Relaxed crystal structures

CeU4N5 (R-3m), relaxed in r2SCAN:
{"group": "R-3m", "cell": {"a": 3.442, "c": 43.857}, "sites": [["Ce", "3a", 0, 0, 0], ["U", "6c", 0, 0, 0.1998], ["U", "6c", 0, 0, 0.4008], ["N", "3b", 0, 0, 0.5], ["N", "6c", 0, 0, 0.1004], ["N", "6c", 0, 0, 0.297]]}

U2PN2 (P-3m1), relaxed in r2SCAN:
{"group": "P-3m1", "cell": {"a": 3.818, "c": 6.542}, "sites": [["P", "1a", 0, 0, 0], ["U", "2d", "1/3", "2/3", 0.279], ["N", "2d", "1/3", "2/3", 0.6309]]}

U3PN4 (R-3m), relaxed in r2SCAN:
{"group": "R-3m", "cell": {"a": 3.773, "c": 29.186}, "sites": [["P", "3a", 0, 0, 0], ["U", "3b", 0, 0, 0.5], ["U", "6c", 0, 0, 0.268], ["N", "6c", 0, 0, 0.4156], ["N", "6c", 0, 0, 0.194]]}

U3N4S (R-3m), relaxed in r2SCAN:
{"group": "R-3m", "cell": {"a": 3.781, "c": 29.424}, "sites": [["S", "3a", 0, 0, 0], ["U", "3b", 0, 0, 0.5], ["U", "6c", 0, 0, 0.2669], ["N", "6c", 0, 0, 0.416], ["N", "6c", 0, 0, 0.1937]]}

U3N4S (R-3m), relaxed in HSE06:
{"group": "R-3m", "cell": {"a": 3.775, "c": 29.273}, "sites": [["S", "3a", 0, 0, 0], ["U", "3b", 0, 0, 0.5], ["U", "6c", 0, 0, 0.2673], ["N", "6c", 0, 0, 0.4153], ["N", "6c", 0, 0, 0.1946]]}
